Relaxed structures from a DFT study of these cases:
- Mg in place of one Si atom in the top plane of the Si-terminated MnP-type RhSi(011) surface; axes b < a < c
- Mg in place of one Si atom 1.4 Å below the Si-terminated MnP-type RhSi(011) surface; axes b < a < c
- Mg in place of one Si atom 2.6 Å below the Si-terminated MnP-type RhSi(011) surface; axes b < a < c
- Mg in place of one Si atom 4.2 Å below the Si-terminated MnP-type RhSi(011) surface; axes b < a < c

They can include metastable forms, forms that only their symmetry keeps from distorting, and reference structures, such as a clean host or a free molecule. Many lattices were held, and may come from another functional. Learned potentials proposed many of the starting structures, and made any amorphous part.

A slab (1 Mg, 32 Rh and 31 Si atoms), relaxed in rev-vdW-DF2 with the first 20 atoms held:
64
Lattice="9.0261 0 0 -2.1576 8.7645 0 0 0 23.6" pbc="T T F"
Si 0.008 1.305 5.5
Si 6.682 4.062 5.5
Si 3.442 5.688 5.5
Si 1.09 8.444 5.5
Rh -0.078 3.615 6.226
Rh 4.418 3.594 6.226
Rh -1.174 7.976 6.226
Rh 3.356 7.998 6.226
Rh 2.271 1.739 6.491
Rh 6.801 1.761 6.491
Rh 1.209 6.143 6.491
Rh 5.705 6.121 6.491
Si 4.537 1.292 7.217
Si 2.185 4.05 7.217
Si -1.054 5.675 7.217
Si 5.619 8.432 7.217
Si 1.077 0.468 8.293
Si 7.751 3.225 8.293
Si 4.511 4.85 8.293
Si 2.159 7.607 8.293
Rh 5.5 2.736 9.047
Rh 1.021 2.768 9.062
Rh -0.094 7.116 9.055
Rh 4.458 7.15 9.055
Rh 3.343 0.876 9.27
Rh 7.898 0.926 9.274
Rh 2.307 5.307 9.283
Rh 6.782 5.262 9.288
Si 5.638 0.452 9.975
Si 3.263 3.185 9.999
Si 0.044 4.829 9.999
Si 6.698 7.581 10.012
Si -0.21 2.39 11.109
Si 5.577 4.034 11.094
Si 3.221 6.776 11.099
Si -0.025 8.398 11.101
Rh 2.057 1.945 11.826
Rh 6.537 1.926 11.798
Rh 0.946 6.303 11.817
Rh 5.485 6.346 11.833
Rh 4.396 0.062 11.971
Rh 8.936 0.106 12.035
Rh 7.831 4.446 12.012
Rh 3.343 4.492 12.014
Si 4.306 2.369 12.738
Si 1.097 3.981 12.82
Si -1.268 6.771 12.778
Si 4.492 8.408 12.8
Si 6.742 3.162 13.93
Si 1.197 7.531 13.945
Si 0.927 1.505 14.032
Si 4.318 5.849 13.956
Rh 3.263 1.049 14.442
Rh 2.04 5.391 14.484
Rh 6.685 5.509 14.518
Rh 7.652 0.981 14.554
Rh 4.539 3.591 14.696
Rh -0.126 3.544 14.759
Rh -1.063 7.969 14.802
Rh 3.413 7.932 14.86
Si 5.69 7.498 15.328
Si 5.413 1.505 15.353
Si -0.1 5.839 15.36
Mg 2.23 3.098 15.894

A slab (1 Mg, 32 Rh and 31 Si atoms), relaxed in rev-vdW-DF2 with the first 20 atoms held:
64
Lattice="9.0261 0 0 -2.1576 8.7645 0 0 0 23.6" pbc="T T F"
Si 0.008 1.305 5.5
Si 6.682 4.062 5.5
Si 3.442 5.688 5.5
Si 1.09 8.444 5.5
Rh -0.078 3.615 6.226
Rh 4.418 3.594 6.226
Rh -1.174 7.976 6.226
Rh 3.356 7.998 6.226
Rh 2.271 1.739 6.491
Rh 6.801 1.761 6.491
Rh 1.209 6.143 6.491
Rh 5.705 6.121 6.491
Si 4.537 1.292 7.217
Si 2.185 4.05 7.217
Si -1.054 5.675 7.217
Si 5.619 8.432 7.217
Si 1.077 0.468 8.293
Si 7.751 3.225 8.293
Si 4.511 4.85 8.293
Si 2.159 7.607 8.293
Rh 1.003 2.784 9.033
Rh 5.508 2.729 9.067
Rh -0.091 7.107 9.063
Rh 4.442 7.152 9.058
Rh 3.35 0.871 9.246
Rh 7.886 0.928 9.261
Rh 6.78 5.247 9.278
Rh 2.298 5.311 9.281
Si 5.622 0.447 10.017
Si 3.286 3.2 9.965
Si 0.037 4.832 10.025
Si 6.691 7.544 9.961
Si -0.217 2.385 11.119
Si 5.594 4.001 11.13
Si 3.223 6.764 11.12
Si -0.023 8.398 11.112
Rh 2.105 1.98 11.66
Rh 5.496 6.318 11.834
Rh 8.882 0.08 11.905
Rh 6.545 1.903 11.853
Rh 0.951 6.309 11.858
Rh 4.385 0.061 12.047
Rh 3.361 4.476 12.012
Rh 7.849 4.446 12.058
Si 4.281 2.355 12.835
Si 1.114 3.972 12.79
Si 4.502 8.355 12.816
Si -1.277 6.826 12.868
Mg 1.014 1.258 13.858
Si 6.826 3.104 13.973
Si 4.415 5.769 13.97
Si 1.231 7.489 13.997
Rh 7.636 0.901 14.585
Rh 2.15 5.276 14.568
Rh 6.746 5.413 14.581
Rh 3.423 1.018 14.698
Rh 0.026 3.477 14.832
Rh 4.587 3.53 14.866
Rh 3.455 7.816 14.871
Rh -0.94 7.781 15.069
Si 2.308 3.025 15.332
Si -0.02 5.714 15.398
Si 5.752 7.429 15.371
Si 5.562 1.422 15.464

A slab (1 Mg, 32 Rh and 31 Si atoms), relaxed in rev-vdW-DF2 with the first 20 atoms held:
64
Lattice="9.0261 0 0 -2.1576 8.7645 0 0 0 23.6" pbc="T T F"
Si 0.008 1.305 5.5
Si 6.682 4.062 5.5
Si 3.442 5.688 5.5
Si 1.09 8.444 5.5
Rh -0.078 3.615 6.226
Rh 4.418 3.594 6.226
Rh -1.174 7.976 6.226
Rh 3.356 7.998 6.226
Rh 2.271 1.739 6.491
Rh 6.801 1.761 6.491
Rh 1.209 6.143 6.491
Rh 5.705 6.121 6.491
Si 4.537 1.292 7.217
Si 2.185 4.05 7.217
Si -1.054 5.675 7.217
Si 5.619 8.432 7.217
Si 1.077 0.468 8.293
Si 7.751 3.225 8.293
Si 4.511 4.85 8.293
Si 2.159 7.607 8.293
Rh 4.454 7.155 9.043
Rh 5.505 2.733 9.056
Rh 1.012 2.773 9.057
Rh -0.093 7.119 9.065
Rh 3.349 0.875 9.265
Rh 7.898 0.928 9.271
Rh 2.307 5.306 9.267
Rh 6.78 5.262 9.281
Si 5.636 0.452 9.987
Si 3.255 3.177 10.004
Si 0.037 4.824 9.986
Si 6.694 7.58 10.004
Si -0.181 2.366 11.146
Si 5.586 4.019 11.094
Si 3.231 6.778 11.089
Si -0.019 8.427 11.124
Rh 6.564 1.911 11.812
Rh 2.105 1.98 11.819
Rh 0.962 6.3 11.777
Rh 5.495 6.334 11.81
Rh 4.393 0.072 12.005
Rh 8.947 0.099 11.983
Rh 3.37 4.495 11.995
Rh 7.838 4.451 12.022
Si 1.092 3.994 12.72
Si 4.318 2.371 12.757
Si -1.271 6.786 12.763
Si 4.526 8.395 12.769
Si 6.754 3.159 13.927
Si 4.367 5.838 13.941
Si 1.178 7.534 13.893
Rh 3.257 1.063 14.547
Rh 2.085 5.36 14.469
Rh 6.684 5.474 14.51
Rh 7.592 1.022 14.578
Rh -0.059 3.55 14.757
Rh 4.514 3.575 14.761
Rh 3.401 7.893 14.787
Rh -0.985 7.866 14.86
Si 2.215 3.069 14.981
Si 5.427 1.455 15.35
Si -0.085 5.8 15.34
Si 5.723 7.522 15.278
Mg 0.631 1.304 16.132

A slab (1 Mg, 32 Rh and 31 Si atoms), relaxed in rev-vdW-DF2 with the first 20 atoms held:
64
Lattice="9.0261 0 0 -2.1576 8.7645 0 0 0 23.6" pbc="T T F"
Si 0.008 1.305 5.5
Si 6.682 4.062 5.5
Si 3.442 5.688 5.5
Si 1.09 8.444 5.5
Rh -0.078 3.615 6.226
Rh 4.418 3.594 6.226
Rh -1.174 7.976 6.226
Rh 3.356 7.998 6.226
Rh 2.271 1.739 6.491
Rh 6.801 1.761 6.491
Rh 1.209 6.143 6.491
Rh 5.705 6.121 6.491
Si 4.537 1.292 7.217
Si 2.185 4.05 7.217
Si -1.054 5.675 7.217
Si 5.619 8.432 7.217
Si 1.077 0.468 8.293
Si 7.751 3.225 8.293
Si 4.511 4.85 8.293
Si 2.159 7.607 8.293
Rh 1.005 2.788 9.011
Rh 5.508 2.725 9.073
Rh -0.091 7.105 9.06
Rh 4.451 7.162 9.055
Rh 2.298 5.319 9.246
Rh 3.346 0.876 9.274
Rh 7.894 0.927 9.265
Rh 6.776 5.249 9.276
Si 5.625 0.463 10.034
Si 3.28 3.179 10.004
Si 0.039 4.832 10.01
Si 6.706 7.566 9.994
Si -0.241 2.376 11.073
Si 5.566 4.007 11.141
Si 3.202 6.788 11.088
Si 0.014 8.395 11.107
Rh 1.985 1.968 11.677
Rh 6.584 1.899 11.814
Rh 0.925 6.283 11.839
Rh 5.504 6.333 11.803
Rh 3.301 4.584 11.918
Rh 8.97 0.067 12.009
Rh 7.844 4.414 12.038
Rh 2.259 8.751 12.06
Si 1.125 3.963 12.765
Si -1.273 6.735 12.808
Si 4.552 8.382 12.772
Mg 4.213 2.426 12.99
Si 1.106 1.374 13.916
Si 4.44 5.627 13.945
Si 6.805 3.087 13.995
Si 1.26 7.496 13.992
Rh 7.781 0.902 14.529
Rh 2.176 5.261 14.534
Rh 6.781 5.388 14.615
Rh 0.061 3.454 14.786
Rh 3.502 7.835 14.788
Rh 3.322 0.952 14.923
Rh -1.003 7.886 14.855
Rh 4.634 3.528 15.226
Si -0.02 5.77 15.332
Si 5.743 7.394 15.29
Si 5.596 1.38 15.403
Si 2.334 3.03 15.421

A slab (1 Mg, 32 Rh and 31 Si atoms), relaxed in rev-vdW-DF2 with the first 20 atoms held:
64
Lattice="9.0261 0 0 -2.1576 8.7645 0 0 0 23.6" pbc="T T F"
Si 0.008 1.305 5.5
Si 6.682 4.062 5.5
Si 3.442 5.688 5.5
Si 1.09 8.444 5.5
Rh -0.078 3.615 6.226
Rh 4.418 3.594 6.226
Rh -1.174 7.976 6.226
Rh 3.356 7.998 6.226
Rh 2.271 1.739 6.491
Rh 6.801 1.761 6.491
Rh 1.209 6.143 6.491
Rh 5.705 6.121 6.491
Si 4.537 1.292 7.217
Si 2.185 4.05 7.217
Si -1.054 5.675 7.217
Si 5.619 8.432 7.217
Si 1.077 0.468 8.293
Si 7.751 3.225 8.293
Si 4.511 4.85 8.293
Si 2.159 7.607 8.293
Rh 5.479 2.687 8.973
Rh 1.01 2.77 9.065
Rh -0.091 7.12 9.063
Rh 4.45 7.147 9.082
Rh 6.779 5.296 9.166
Rh 3.324 0.873 9.273
Rh 7.89 0.922 9.275
Rh 2.292 5.298 9.3
Si 5.621 0.461 9.995
Si 3.263 3.181 10.014
Si -0.014 4.836 10.023
Si 6.69 7.57 10.007
Si -0.245 2.401 11.092
Mg 5.582 4.098 11.102
Si 3.184 6.766 11.104
Si -0.037 8.431 11.097
Rh 6.546 1.856 11.814
Rh 2.029 1.977 11.824
Rh 0.914 6.336 11.805
Rh 5.433 6.481 11.879
Rh 4.369 0.059 12.007
Rh 8.953 0.129 12.035
Rh 7.914 4.423 12.124
Rh 3.257 4.512 12.072
Si 4.295 2.358 12.734
Si 1.081 4.022 12.839
Si -1.294 6.767 12.779
Si 4.482 8.442 12.823
Si 6.74 3.159 13.913
Si 0.888 1.442 13.966
Si 4.294 5.844 13.951
Si 1.15 7.522 13.955
Rh 3.233 1.084 14.53
Rh 6.648 5.475 14.528
Rh 7.65 0.972 14.597
Rh 2.05 5.35 14.637
Rh 4.462 3.586 14.733
Rh -0.068 3.532 14.839
Rh 3.359 7.936 14.839
Rh -1.118 7.956 14.81
Si 5.449 1.502 15.32
Si -0.161 5.855 15.343
Si 5.636 7.475 15.344
Si 2.212 3.076 15.357
